Relaxed structures: amorphous Al34B34Si32 oxynitride with 31% N

A learned potential made each cell by melting and quenching, and DFT then relaxed it at 0 K.

A cell of the glass, with its volume free (Al14B14N18O41Si13), relaxed in r2SCAN+rVV10:
100
Lattice="10.298 0 0 0 10.298 0 0 0 10.298" pbc="T T T"
O 7.469 0.979 0.072
N 0.969 2.806 0.215
Si 0.554 7.221 0.193
Si 8.893 0.383 0.552
B 5.926 3.514 0.59
Si 2.227 1.908 0.844
Al 0.773 4.432 1.014
O 5.287 4.725 0.954
B 2.627 8.208 1.001
N 8.506 9.061 1.029
O 2.654 6.836 1.257
O 9.371 4.449 1.442
O 5.82 2.515 1.531
N 3.414 2.909 1.472
Al 6.031 6.396 1.663
O 9.337 1.298 1.838
O 0.383 6.866 1.789
O 1.909 0.744 1.919
B 4.532 2.107 1.881
O 3.364 8.941 1.914
B 8.344 4.805 2.068
Al 3.857 4.631 2.207
B 1.722 6.49 2.294
O 6.477 7.945 2.408
N 1.814 4.971 2.529
Si 7.701 8.894 2.542
N 7.223 5.183 2.638
N 4.534 0.962 2.696
O 4.53 6.332 2.712
Si 3.123 0.052 2.791
O 7.5 0.252 2.911
B 8.844 0.861 3.007
Al 6.095 1.258 3.613
O 2.056 7.329 3.59
O 4.844 4.191 3.822
O 8.614 8.482 3.825
O 7.037 2.744 3.892
Al 3.989 7.543 3.873
Si 6.536 4.267 3.951
N 9.603 0.677 4.17
Si 1.159 4.65 4.153
O 0.215 3.323 4.281
O 2.593 10.036 4.258
O 4.93 8.923 4.364
B 0.941 7.33 4.473
O 0.353 6.084 4.598
Si 9.315 9.44 4.941
O 2.366 4.466 5.142
Si 10.126 1.992 5.191
N 5.987 0.681 5.312
Al 4.028 4.805 5.332
O 6.817 5.115 5.285
N 0.531 8.524 5.286
B 5.381 9.705 5.404
O 3.945 6.652 5.549
Al 1.816 10.009 5.784
O 0.976 1.239 6.079
O 8.825 2.347 6.075
Al 7.44 1.251 6.268
N 8.371 9.834 6.329
O 4.517 3.676 6.541
O 8.685 7.187 6.624
Al 7.611 5.782 6.665
N 5.276 9.087 6.784
Al 0.001 7.761 6.946
Al 3.874 7.76 6.993
Al 7.204 8.53 7.084
N 2.867 9.48 7.3
O 1.319 6.796 7.524
O 6.471 6.945 7.454
B 4.279 9.918 7.47
O 0.088 4.495 7.684
O 0.194 9.241 7.893
N 7.931 4.558 7.97
O 7.522 1.333 8.085
Si 4.192 4.027 8.06
Al 9.016 10.294 8.085
B 9.204 3.993 8.231
O 2.767 4.776 8.165
O 4.634 0.626 8.314
Si 1.31 5.375 8.256
N 5.498 4.934 8.602
O 4.199 7.269 8.647
B 6.761 4.213 8.708
O 7.833 8.996 8.731
Si 5.644 6.586 8.861
Al 1.564 9.772 8.939
B 3.767 1.421 8.979
O 3.933 2.736 9.002
O 9.318 2.96 9.113
B 7.231 1.856 9.358
N 10.051 0.713 9.591
O 2.7 0.887 9.732
B 10.266 2.189 9.721
N 6.672 3.158 9.689
O 9.414 7.227 9.725
O 1.004 5.637 9.91
Si 7.988 8.005 10.046
N 6.622 6.999 10.214
N 1.646 8.527 10.282

A cell of the glass, with its volume free (Al14B14N18O41Si13), relaxed in r2SCAN+rVV10:
100
Lattice="10.6597 0 0 0 10.6597 0 0 0 10.6597" pbc="T T T"
Si 6.345 5.001 0.445
O 1.528 6.675 0.396
N 3.081 0.928 0.587
O 0.283 1.383 0.573
O 8.974 2.875 0.636
N 6.594 3.236 0.622
O 5.887 8.975 0.609
Al 3.65 2.7 1.147
O 3.523 4.494 1.108
O 9.552 6.936 1.335
B 7.763 2.806 1.39
Al 0.514 7.46 1.565
O 0.563 9.194 1.677
O 5.902 5.645 1.836
Al 10.084 2.14 1.987
Si 6.262 9.367 2.114
O 7.496 10.399 2.144
Al 4.208 5.692 2.255
Al 3.478 0.445 2.351
O 3.552 7.267 2.56
N 8.247 2.396 2.728
N 4.022 2.158 2.78
O 0.368 3.349 2.79
O 4.94 10.171 2.821
O 10.085 0.574 2.874
Si 0.604 10.073 3.009
O 6.689 8.248 3.237
N 0.941 6.89 3.29
O 2.09 10.619 3.263
Al 8.279 0.592 3.384
O 7.441 4.331 3.842
Si 2.568 6.957 3.809
B 8.379 3.351 3.853
O 3.065 5.28 3.856
B 10.497 6.532 3.948
B 0.063 3.697 4.081
Si 4.092 2.469 4.425
O 0.224 9.341 4.447
B 2.256 4.333 4.519
O 9.375 6.312 4.476
O 5.773 6.227 4.599
Al 5.175 10.501 4.629
O 6.733 0.738 4.678
O 0.924 4.581 4.744
N 9.533 3.29 4.782
Si 6.295 7.797 4.761
O 2.702 3.158 4.948
O 5.205 3.577 4.902
Si 6.312 4.728 4.958
O 8.834 0.276 5.141
O 4.172 1.085 5.239
N 2.747 7.755 5.247
N 5.08 8.842 5.281
B 7.702 1.028 5.639
Al 1.586 9.078 5.777
N 7.615 7.874 5.937
Al 9.772 9.633 5.902
Al 8.466 6.173 6.025
B 3.977 8.159 5.967
N 7.177 4.836 6.404
O 0.601 10.577 6.523
N 7.896 1.998 6.611
Al 9.656 2.731 6.57
O 0.15 8.25 6.59
O 2.938 9.656 6.786
N 9.814 5.915 7.219
O 4.389 7.582 7.201
B 7.427 8.645 7.165
O 0.455 2.267 7.443
Si 7.383 3.464 7.374
O 8.618 9.553 7.384
Si 0.892 0.785 7.846
Si 10.651 7.248 7.848
B 5.057 8.478 7.978
B 3.247 10.054 8.024
N 8.931 3.748 8.18
B 9.783 4.95 8.204
N 6.444 8.769 8.181
O 1.452 6.816 8.395
O 6.284 3.171 8.516
N 2.446 0.474 8.668
O 4.275 9.451 8.712
Si 9.187 9.515 8.992
N 10.447 0.097 9.065
N 9.705 7.923 9.13
O 2.715 4.835 9.523
N 10.412 5.159 9.591
Si 1.453 5.832 9.71
Al 6.381 9.851 9.814
O 5.876 0.887 9.861
Si 5.813 2.458 9.888
B 2.797 0.704 9.996
Al 9.003 4.011 9.996
O 8.128 10.037 10.025
O 4.25 3.019 10.105
O 5.12 5.265 10.052
B 10.607 0.67 10.269
B 3.886 4.562 10.256
O 7.837 5.409 10.416
Al 9.235 6.651 10.377

A cell of the glass, with its volume free (Al13B13N18O38Si13), relaxed in r2SCAN+rVV10:
95
Lattice="10.2576 0 0 0 10.2576 0 0 0 10.2576" pbc="T T T"
O 1.047 1.14 0.226
N 2.985 9.425 0.166
Si 0.197 2.484 0.336
Al 2.766 0.963 0.653
O 8.768 2.245 0.744
Al 7.28 3.37 0.795
Al 7.504 0.836 0.997
Al 7.038 6.326 1.123
N 6.074 1.957 1.322
O 1.075 7.878 1.271
N 3.567 2.413 1.55
O 0.942 3.349 1.498
Si 2.344 8.844 1.632
Al 3.572 6.199 1.682
O 5.351 6.629 1.716
O 7.85 7.589 1.914
O 7.473 4.698 1.965
B 4.905 2.431 2.097
O 8.047 10.009 2.21
B 4.963 7.915 2.276
Si 2.377 3.409 2.358
O 2.844 4.932 2.509
N 3.518 7.889 2.532
O 5.859 8.881 2.486
B 7.302 8.636 2.65
N 2.221 10.22 2.67
O 5.202 3.035 3.314
Si 7.855 4.474 3.621
Al 1.343 1.148 3.834
O 9.845 1.501 3.845
O 9.478 4.568 3.783
Al 8.862 10.056 3.849
N 2.087 2.823 3.941
O 0.048 9.123 3.921
B 6.119 2.41 4.145
O 7.647 8.72 4.102
N 7.499 2.872 4.17
Al 2.805 9.208 4.165
O 9.938 6.814 4.261
B 0.038 5.505 4.369
B 0.439 7.941 4.378
O 7.084 5.508 4.523
O 5.678 1.336 4.842
O 1.741 7.873 4.943
Si 8.767 2.056 5.048
O 1.132 5.16 5.108
Si 2.154 3.862 5.25
O 1.852 0.303 5.344
N 4.228 9.293 5.295
O 8.335 0.545 5.402
O 5.74 7.418 5.49
O 3.587 4.587 5.613
B 4.546 7.983 5.722
Al 7.167 8.583 5.792
Si 5.116 0.333 5.971
Al 6.747 6.007 6.155
N 9.381 3.036 6.361
O 3.602 7.14 6.407
O 1.793 3.168 6.69
Al 1.836 7.575 6.822
Si 3.923 5.505 6.892
N 7.855 7.296 6.935
N 6.307 9.846 6.905
Si 1.399 10.2 6.866
O 4.271 1.319 6.997
B 8.913 4.227 7.007
N 0.448 8.803 7.015
O 7.582 4.511 7.14
Si 0.452 2.674 7.441
N 5.448 5.48 7.453
O 0.568 1.103 7.565
O 9.806 5.086 7.663
B 9.655 8.911 7.943
O 2.719 5.468 7.998
N 2.75 9.905 7.952
B 3.633 0.787 8.076
O 8.757 9.933 8.064
Si 7.14 9.871 8.342
Si 6.571 4.836 8.534
Si 7.858 7.296 8.611
N 2.093 7.621 8.779
B 0.027 4.712 8.939
N 0.173 3.279 9.05
O 9.467 7.886 8.986
B 2.793 6.36 9.096
B 2.637 9 9.128
O 6.94 8.514 9.229
O 3.889 1.382 9.311
O 6.815 0.732 9.508
N 6.329 3.534 9.501
N 7.403 5.961 9.562
Al 5.479 1.99 9.781
O 0.319 5.584 9.903
Al 0.589 7.279 9.986
O 3.361 6.036 10.236

A cell of the glass, with its volume free (Al14B14N18O41Si13), relaxed in r2SCAN+rVV10:
100
Lattice="10.3805 0 0 0 10.3805 0 0 0 10.3805" pbc="T T T"
Al 10.193 3.053 0.284
N 3.78 4.671 0.32
O 1.864 2.74 0.436
O 8.391 3.574 0.385
Al 5.945 10.257 0.367
Al 7.922 1.88 0.526
O 6.908 8.789 0.521
Al 3.246 9.76 0.603
O 4.665 7.383 0.739
N 9.646 1.193 0.83
Al 8.651 5.398 0.792
O 10.126 7.851 0.99
O 4.358 2.081 1.139
Si 3.228 3.309 1.206
Si 3.697 6.151 1.229
Si 6.212 7.586 1.303
O 2.154 6.494 1.365
N 6.955 6.078 1.488
B 5.618 2.349 1.659
O 4.759 9.928 1.664
N 6.709 1.386 1.856
O 5.935 3.624 1.879
Al 1.18 7.783 1.982
N 2.337 9.157 2.114
O 10.166 3.121 2.313
Si 10.083 1.382 2.447
Si 6.003 5.104 2.486
N 9.545 5.419 2.507
N 4.418 5.709 2.729
N 2.902 3.684 2.836
B 10.195 4.314 3.038
O 6.02 8.141 3.008
N 1.229 1.216 3.092
Si 2.192 10.243 3.316
O 8.904 0.788 3.393
B 3.428 4.889 3.385
O 8.278 7.707 3.435
Al 5.065 9.679 3.374
Si 7.337 1.232 3.518
Si 9.499 6.673 3.639
N 0.544 7.549 3.753
O 3.699 0.358 3.914
Al 1.764 2.751 3.934
B 7.025 7.745 3.923
O 6.562 4.854 3.979
O 6.32 0.197 4.216
N 0.58 4.248 4.36
O 7.5 2.568 4.457
O 2.876 5.406 4.572
O 1.537 9.598 4.754
B 1.602 5.218 4.91
B 0.709 8.42 4.876
Si 6.455 3.657 5.091
O 9.112 5.831 5.128
O 5.065 2.857 5.234
N 6.745 7.321 5.248
Al 4.105 1.412 5.412
O 2.425 2.077 5.412
O 4.652 8.591 5.437
B 10.226 4.658 5.721
B 5.476 7.537 5.888
Si 7.762 6.148 6.037
Al 1.635 0.573 6.088
O 1.021 5.624 6.093
O 0.232 8.216 6.116
B 3.578 8.989 6.326
N 6.878 4.705 6.428
O 0.064 0.976 6.485
N 3.401 0.021 6.605
O 9.726 3.828 6.614
N 5.108 6.777 7.048
N 2.871 7.954 7.026
Al 1.175 7.206 7.165
Al 9.624 2.209 7.359
O 8.315 6.812 7.433
O 5.678 1.129 7.629
B 3.82 7.088 7.636
O 7.951 1.901 7.715
Si 5.853 5.3 7.655
O 4.693 4.294 8.133
Al 4.111 0.612 8.254
B 6.854 1.371 8.25
O 3.123 2.008 8.525
N 1.879 4.339 8.689
O 0.668 6.496 8.65
B 7.932 6.526 8.709
O 3.474 6.471 8.811
O 6.823 5.745 8.925
N 0.214 2.083 8.977
Si 3.455 4.867 9.047
Si 1.794 2.662 9.075
B 0.823 5.269 9.19
O 9.652 9.165 9.408
O 6.903 1.068 9.683
O 4.501 10.022 9.653
Al 0.199 0.255 9.841
O 8.662 6.889 9.836
O 1.878 10.252 10.009
O 10.373 4.826 10.221
B 9.554 8.064 10.17

A cell of the glass, with its volume free (Al14B14N18O41Si13), relaxed in r2SCAN+rVV10:
100
Lattice="10.3574 0 0 0 10.3574 0 0 0 10.3574" pbc="T T T"
Si 1.045 5.444 0.06
B 6.334 8.233 0.08
O 1.073 10.087 0.138
Al 5.61 0.638 0.266
B 10.037 9.845 0.251
O 1.283 7.028 0.432
Si 8.621 4.479 0.719
O 9.164 2.877 0.841
Al 8.082 1.46 0.882
O 4.52 4.89 0.93
N 5.969 9.308 0.921
O 9.246 0.176 1.043
Al 0.765 2.748 1.134
O 3.774 7.466 1.238
N 1.575 4.428 1.338
B 1.6 10.256 1.479
Si 2.205 7.535 1.678
N 6.453 1.141 1.915
O 1.533 1.205 1.945
B 6.587 10.002 2.021
B 4.682 4.54 2.203
N 1.917 9.108 2.212
N 8.554 4.813 2.44
B 2.286 5.047 2.358
O 2.119 6.341 2.794
O 6.981 7.03 2.766
O 0.19 2.894 2.942
N 5.902 4.262 2.881
O 3.455 4.371 2.966
O 7.28 9.429 3.052
Si 7.143 5.41 3.207
Al 6.305 2.43 3.305
Si 9.222 3.637 3.545
B 7.191 8.167 3.526
Al 1.105 1.584 3.821
N 8.062 2.432 3.901
O 4.708 2.056 4.124
Al 1.851 9.135 4.05
O 2.373 0.445 4.422
O 0.228 8.773 4.416
N 9.946 0.763 4.572
Al 3.719 3.535 4.563
O 4.89 6.991 4.576
B 8.747 1.54 4.819
O 1.958 3.044 4.783
B 4.17 8.19 4.774
O 4.801 9.421 4.779
N 7.311 5.526 4.926
O 2.849 8.06 4.898
O 7.232 8.085 4.932
Al 4.045 0.623 5.011
N 9.779 4.335 5.039
B 9.947 9.743 5.064
Si 6.224 6.744 5.424
Si 0.925 3.929 5.781
O 4.381 4.35 5.881
Si 8.751 5.424 5.905
O 8.253 1.467 6.118
O 1.651 5.263 6.216
O 9.589 6.811 6.156
N 9.323 9.286 6.365
O 4.166 1.278 6.629
Al 7.498 8.542 6.756
O 0.625 2.87 6.988
N 6.166 7.303 7.002
B 9.854 7.891 7.039
Si 8.771 0.345 7.157
Al 4.74 3.779 7.439
O 8.167 5.053 7.368
Al 1.958 6.315 7.537
O 3.481 7.155 7.509
O 7.223 10.159 7.6
O 0.846 7.864 7.712
N 6.327 3.012 7.803
O 2.133 0.266 8.01
Si 4.942 6.889 8.048
Si 3.425 1.213 8.092
O 8.665 7.79 8.059
O 3.182 2.988 8.241
O 9.827 0.805 8.282
Al 6.237 1.28 8.269
Si 0.005 2.38 8.412
Si 7.6 3.929 8.411
O 4.979 5.264 8.463
O 8.94 3.065 8.639
Al 1.662 9.17 8.856
B 2.078 3.626 8.956
N 1.872 5.061 8.966
N 4.647 0.876 9.164
B 8.667 8.121 9.383
N 1.147 2.684 9.616
O 3.11 8.611 9.634
N 5.292 7.399 9.741
O 7.158 1.175 9.796
O 9.785 8.8 9.77
N 7.271 4.6 10.039
Al 5.652 5.403 10.111
O 7.647 7.88 10.218
O 9.776 5.336 10.326
B 3.988 7.898 10.328

A cell of the glass, with its volume free (Al14B15N19O41Si13), relaxed in r2SCAN+rVV10:
102
Lattice="10.5677 0 0 0 10.5677 0 0 0 10.5677" pbc="T T T"
O 5.096 3.133 0.345
N 0.182 3.538 0.524
O 8.185 3.456 0.614
N 8.817 7.615 0.691
Al 5.045 7.395 0.789
Al 0.134 10.017 0.796
O 2.581 4.878 0.959
O 6.47 9.326 1.123
B 5.979 0.059 1.315
Al 3.123 9.772 1.277
N 6.763 1.262 1.381
Si 9.403 6.148 1.375
O 9.006 10.146 1.508
O 4.594 0.306 1.569
Si 1.174 4.505 1.604
Si 8.017 8.79 1.616
O 6.245 6.651 1.726
N 3.656 8.057 1.718
Al 5.067 2.15 1.937
O 0.362 5.925 1.864
B 8.398 3.783 1.979
N 1.481 10.135 1.982
N 8.408 5.173 2.327
O 3.679 3.154 2.575
Al 8.409 0.941 2.661
O 8.788 2.737 2.782
O 6.033 4.216 2.806
B 3.224 7.303 2.77
Si 6.822 5.646 2.867
N 1.262 3.45 2.954
O 7.98 8.524 3.157
B 2.549 3.154 3.406
O 10.253 0.92 3.451
Si 0.908 10.343 3.545
O 5.385 1.994 3.827
N 2.852 6.553 3.77
Al 10.327 2.819 3.856
Al 4.791 3.682 3.977
O 7.469 0.5 4.092
O 0.321 8.957 4.174
O 6.921 6.358 4.285
N 2.265 0.247 4.597
O 2.971 2.955 4.735
Al 7.578 7.886 4.696
Si 6.111 0.922 4.805
B 3.526 10.422 4.777
O 9.792 4.213 4.885
N 4.847 10.243 5.038
O 4.991 4.915 5.102
B 10.566 7.983 5.064
Si 2.5 6.733 5.384
O 0.363 2.203 5.543
O 0.921 7.134 5.645
N 9.208 7.824 5.574
Al 2.043 1.78 5.728
O 6.561 8.725 5.846
O 3.334 8.055 5.932
B 5.389 9.288 6.087
O 6.269 1.503 6.312
Si 10.161 3.506 6.265
N 2.845 5.439 6.533
Si 4.513 5.001 6.59
O 8.788 2.97 6.948
B 9.295 7.478 6.862
B 3.388 8.615 7.203
O 5.057 3.642 7.301
O 0.656 4.122 7.319
O 2.339 1.551 7.362
N 4.73 9.188 7.409
O 5.15 6.232 7.469
Si 5.847 2.261 7.701
Si 1.929 4.945 7.9
N 9.577 7.257 8.121
N 2.27 8.667 8.051
B 8.443 2.955 8.272
N 9.243 10.257 8.275
B 7.984 10.066 8.407
Al 0.787 7.659 8.515
B 5.545 9.089 8.536
O 4.791 1.485 8.641
Al 3.174 2.085 8.719
N 7.167 2.523 8.734
O 6.742 9.78 8.654
O 2.978 3.977 8.834
O 1.447 6.103 8.884
Si 5.607 6.459 8.959
O 9.419 3.409 9.102
O 7.132 6.154 9.129
B 10.305 10.336 9.193
B 2.1 9.349 9.302
O 5.35 8.058 9.519
Al 8.652 6.761 9.575
N 0.605 9.181 9.689
N 10.437 0.872 10.13
O 3.046 9.86 10.098
O 4.693 5.874 10.183
O 2.388 2.035 10.313
B 9.48 3.937 10.369
O 9.412 5.397 10.415
Si 0.811 2.134 10.477
Al 6.78 2.521 10.52
Al 3.8 4.334 10.476
